Relaxed surfaces of TlBiAgF6 (Cmmm)

Miller indices refer to the conventional cell with roughly a = 5.6 Å, b = 17.1 Å, c = 6.0 Å. A slab's termination, or an adsorbate's site, needn't be the most stable one. Unless it was free, the lattice is the bulk crystal's, which may come from another functional.

A (131) slab (8 Ag, 8 Bi, 48 F and 8 Tl atoms), relaxed in r2SCAN with the first 36 atoms held:
72
Lattice="8.2515 0 0 -2.6126 10.3048 0 0 0 26.3302" pbc="T T F"
F -1.421 9.847 10.523
F 3.091 2.902 10.608
F 4.856 6.334 10.595
F 7.454 2.772 10.782
F 1.197 6.193 10.784
F 2.981 9.582 10.879
Ag 3.393 0.497 11.512
Bi 7.518 0.506 11.519
Bi 1.147 3.938 11.518
Ag 5.272 3.948 11.525
Tl -1.1 7.375 11.519
Tl 3.026 7.375 11.519
F 3.071 5.168 12.158
F 1.211 1.672 12.255
F 4.856 8.556 12.253
F 5.574 1.543 12.429
F 1.197 8.415 12.442
F -0.778 4.902 12.514
F 3.071 7.389 13.816
F 7.583 0.443 13.901
F 1.096 3.876 13.888
F 3.694 0.314 14.075
F 5.689 3.735 14.077
F -0.778 7.123 14.172
Ag 1.513 1.489 14.818
Bi 5.639 1.48 14.811
Tl -0.733 4.916 14.812
Tl 3.393 4.916 14.812
Ag 5.272 8.343 14.806
Bi 1.147 8.352 14.812
F 7.564 2.709 15.451
F 1.096 6.097 15.546
F 3.091 9.519 15.548
F 5.689 5.957 15.735
F -0.798 9.389 15.722
F 3.714 2.444 15.807
F 5.237 8.651 7.277
F 1.296 1.476 7.375
F 3.156 5.048 7.409
F 0.214 8.73 7.417
F 4.993 2.135 7.468
F 6.843 5.27 7.711
Tl 2.68 9.754 7.791
Bi 3.106 2.873 8.313
Ag 7.148 2.926 8.306
Bi 4.981 6.305 8.312
Ag 0.714 6.421 8.334
Tl -1.427 9.789 8.28
F -1.528 7.562 9.033
F 7.545 0.531 9.113
F 3.152 0.686 9.055
F 1.074 3.955 9.155
F 4.871 4.175 9.155
F 2.984 7.381 9.211
F -0.691 4.91 17.119
F 5.612 1.455 17.218
F 5.673 8.116 17.175
F 1.219 8.336 17.175
F 1.754 1.3 17.276
F 3.821 4.729 17.298
Tl 3.72 2.502 18.05
Ag 1.579 5.87 17.996
Bi 5.564 5.986 18.018
Bi -0.813 9.418 18.017
Ag 3.397 9.365 18.024
Tl -0.387 2.537 18.539
F 3.701 7.021 18.619
F 2.079 3.561 18.913
F -0.863 7.243 18.922
F 5.551 10.156 18.862
F 3.61 0.51 18.955
F 5.308 3.64 19.053

A (021) slab (12 Ag, 12 Bi, 72 F and 12 Tl atoms), relaxed in r2SCAN with the first 46 atoms held:
108
Lattice="10.6308 0 0 2.9178 10.75 0 0 0 29.1612" pbc="T T F"
F 10.628 1.37 11.525
F 11.394 4.194 11.525
F 12.087 6.745 11.525
F 12.853 9.569 11.525
Tl 2.473 2.214 12.13
Tl 3.932 7.589 12.13
F 4.182 0.234 12.736
F 4.949 3.058 12.736
F 5.641 5.609 12.736
F 6.408 8.433 12.736
Bi 6.356 1.16 12.946
Bi 7.814 6.535 12.946
F 8.568 2.003 13.226
F 9.297 4.69 13.226
F 10.027 7.378 13.226
F 10.756 10.065 13.226
Ag 10.244 0.105 13.758
Ag 11.703 5.48 13.758
F 2.029 0.819 14.381
F 2.795 3.643 14.381
F 3.488 6.194 14.381
F 4.254 9.018 14.381
Tl 4.946 4.429 14.581
Tl 6.405 9.804 14.581
F 6.404 2.663 14.781
F 7.096 5.214 14.781
F 7.863 8.038 14.781
F 8.555 10.589 14.781
Ag 8.819 3.377 15.403
Ag 10.278 8.752 15.403
F 10.495 1.48 15.935
F 11.225 4.167 15.935
F 11.954 6.855 15.935
F 12.684 9.542 15.935
Bi 2.077 2.322 16.215
Bi 3.536 7.697 16.215
F 3.484 0.424 16.426
F 4.25 3.248 16.426
F 4.943 5.799 16.426
F 5.709 8.623 16.426
Tl 5.96 1.268 17.031
Tl 7.419 6.643 17.031
F 8.435 2.112 17.636
F 9.128 4.663 17.636
F 9.894 7.487 17.636
F 10.587 10.038 17.636
Tl 10.292 2.946 7.288
F 5.187 1.342 7.429
F 6.576 6.767 7.459
F 1.646 4.429 7.792
F 3.248 9.867 7.833
Bi 3.611 2.53 8.263
Bi 4.986 7.98 8.293
F 5.184 3.89 8.413
F 6.525 9.406 8.351
F 1.263 1.643 8.927
Ag 6.782 0.971 8.983
Ag 8.236 6.517 8.973
F 3.045 6.765 9.207
F 9.123 1.821 9.345
F 9.956 4.462 9.328
F 10.582 7.132 9.414
F 11.356 9.942 9.439
Tl 10.518 0.038 9.69
Tl 12.019 5.443 9.694
F 4.264 1.541 9.965
F 3.064 3.961 10.022
F 5.823 7.082 10.005
F 4.537 9.44 10.112
Ag 5.447 4.499 10.636
Ag 6.937 9.75 10.634
F 7.851 5.116 11.044
F 7.071 2.433 11.069
F 8.522 7.805 11.083
F 9.264 10.482 11.081
Bi 9.237 3.264 11.32
Bi 10.714 8.639 11.27
Bi 11.285 5.593 17.841
Bi 9.809 0.218 17.891
F 1.369 1.052 18.079
F 2.041 3.741 18.117
F 2.821 6.424 18.092
F 3.546 9.125 18.08
Ag 4.445 4.358 18.525
Ag 5.873 9.857 18.528
F 8.273 10.167 19.049
F 6.828 4.897 19.139
F 4.069 1.775 19.157
F 5.627 7.316 19.196
Tl 8.503 3.414 19.467
Tl 10.004 8.819 19.472
F 9.941 1.725 19.747
F 12.084 9.665 19.722
F 10.566 4.395 19.833
F 11.399 7.036 19.816
F 6.847 2.092 19.954
Ag 1.655 2.34 20.188
F 8.628 7.214 20.234
Ag 3.109 7.886 20.178
F 4.708 4.967 20.748
F 6.284 10.202 20.81
Bi 4.906 0.878 20.868
Bi 6.281 6.328 20.898
F 9.562 9.74 21.328
F 8.245 4.428 21.369
F 3.315 2.09 21.702
F 4.705 7.516 21.733
Tl 10.23 5.912 21.873

A (111) slab (6 Ag, 6 Bi, 36 F and 6 Tl atoms), relaxed in r2SCAN with the first 20 atoms held:
54
Lattice="8.2515 0 0 1.8796 8.5096 0 0 0 26.1851" pbc="T T F"
F 3.714 0.09 10.979
F 7.564 2.887 11.218
F 3.714 2.78 11.649
Ag 1.513 4.15 11.761
Bi 5.639 4.161 11.764
F 7.583 5.521 11.99
F 3.694 5.469 12.201
F 7.468 8.185 12.644
F 3.809 8.128 12.872
Tl 3.759 0.992 13.093
Tl 7.885 0.992 13.093
F 5.589 2.366 13.313
F 1.93 2.309 13.541
F 5.704 5.025 13.984
F 1.815 4.973 14.195
Bi 3.759 6.333 14.421
Ag 7.885 6.344 14.424
F 5.684 7.714 14.536
F 1.834 7.607 14.967
F 3.804 1.895 15.206
F 3.169 3.946 7.198
F 7.881 3.416 7.744
Ag 5.275 5.04 7.998
Bi 1.464 5.062 8.015
F 7.38 6.129 8.392
F 3.229 6.259 8.396
F 0.924 0.826 8.619
Tl 3.388 1.624 8.56
F 5.893 0.448 8.684
Tl 7.468 1.89 9.215
F 1.713 3.533 9.431
F 5.631 3.146 9.523
F 9.448 5.998 10.029
F 5.53 5.956 10.299
Bi 7.479 7.275 10.406
Ag 3.403 7.465 10.475
F 7.536 0.125 10.644
F 8.233 1.86 15.541
Ag 5.995 3.029 15.71
Bi 1.919 3.219 15.779
F 3.868 4.538 15.886
F 8.202 4.496 16.156
F 3.767 7.348 16.662
F 7.685 6.961 16.754
Tl 0.05 0.094 16.97
F 1.626 1.537 17.501
Tl 4.131 0.361 17.625
F 6.595 1.159 17.566
F 6.17 4.235 17.789
F 2.018 4.365 17.793
Bi 7.934 5.432 18.17
Ag 4.123 5.454 18.188
F 9.768 7.078 18.441
F 6.229 6.548 18.987

A (041) slab (12 Ag, 12 Bi, 72 F and 12 Tl atoms), relaxed in r2SCAN with the first 46 atoms held:
108
Lattice="11.1389 0 0 -2.7847 14.7126 0 0 0 24.7116" pbc="T T F"
F 1.322 4.765 10.496
F 4.248 4.765 10.496
F 6.891 4.765 10.496
F 9.817 4.765 10.496
Tl 2.785 2.519 10.647
Tl 8.354 2.519 10.647
F 1.322 0.273 10.799
F 4.248 0.273 10.799
F 6.891 0.273 10.799
F 9.817 0.273 10.799
Bi 0 13.167 11.218
Bi 5.569 13.167 11.218
F -1.392 11.268 11.592
F 1.392 11.268 11.592
F 4.177 11.268 11.592
F 6.962 11.268 11.592
Ag 0 9.098 11.795
Ag 5.569 9.098 11.795
F 1.322 6.868 11.922
F 4.248 6.868 11.922
F 6.891 6.868 11.922
F 9.817 6.868 11.922
Tl 0 5.039 12.356
Tl 5.569 5.039 12.356
F 1.322 3.21 12.79
F 4.248 3.21 12.79
F 6.891 3.21 12.79
F 9.817 3.21 12.79
Ag 0 0.98 12.917
Ag 5.569 0.98 12.917
F -1.392 13.522 13.12
F 1.392 13.522 13.12
F 4.177 13.522 13.12
F 6.962 13.522 13.12
Bi 2.785 11.623 13.494
Bi 8.354 11.623 13.494
F -1.322 9.804 13.913
F 1.322 9.804 13.913
F 4.248 9.804 13.913
F 6.891 9.804 13.913
Tl 2.785 7.558 14.064
Tl 8.354 7.558 14.064
F 1.322 5.312 14.216
F 4.248 5.312 14.216
F 6.891 5.312 14.216
F 9.817 5.312 14.216
Tl 5.551 12.783 6.935
F 3.514 14.467 7.112
F 7.491 14.558 7.163
F 2.098 9.331 7.428
F 7.517 9.47 7.385
Bi 5.711 8.525 7.974
Bi 0.21 8.575 7.979
F 4.138 6.211 8.229
F 9.699 6.167 8.234
F 1.323 6.487 8.263
F 6.899 6.484 8.257
F 5.095 10.53 8.288
Ag 0.017 4.332 8.472
Ag 5.579 4.348 8.479
F -0.22 10.536 8.529
F 0.268 2.08 8.843
F 5.413 2.086 8.856
Tl 2.776 14.654 9.038
Tl 8.358 14.654 9.038
F -1.391 12.989 9.249
Ag 8.507 10.77 9.332
F 1.436 12.938 9.295
F 4.229 12.927 9.295
F 6.965 12.851 9.308
Ag 2.791 10.784 9.368
F -1.435 8.47 9.679
F 4.15 8.482 9.705
F 1.288 8.595 9.812
F 6.831 8.662 9.769
Bi 2.852 6.578 9.984
Bi 8.435 6.578 9.98
Bi 2.704 3.5 14.732
Bi 8.287 3.5 14.728
F 4.308 1.416 14.943
F 9.851 1.483 14.9
F 1.435 1.607 15.032
F 6.989 1.595 15.007
Ag 5.564 14.006 15.344
F 1.39 11.94 15.404
F 4.125 11.864 15.417
F 6.918 11.852 15.416
Ag -0.152 14.02 15.379
F -1.393 11.802 15.462
Tl -0.003 10.137 15.674
Tl 5.578 10.136 15.674
F -0.268 7.998 15.868
F 5.726 7.992 15.856
Ag -0.017 5.745 16.239
Ag 5.56 5.729 16.233
F -2.565 14.254 16.182
F 9.816 3.591 16.449
F 3.259 14.261 16.424
F 4.24 3.594 16.455
F 1.44 3.911 16.478
F 7 3.866 16.483
Bi -0.21 1.502 16.733
Bi 5.428 1.553 16.737
F 3.621 0.607 17.327
F 9.041 0.747 17.284
F 0.863 10.232 17.549
F 4.841 10.324 17.599
Tl 2.803 12.008 17.776
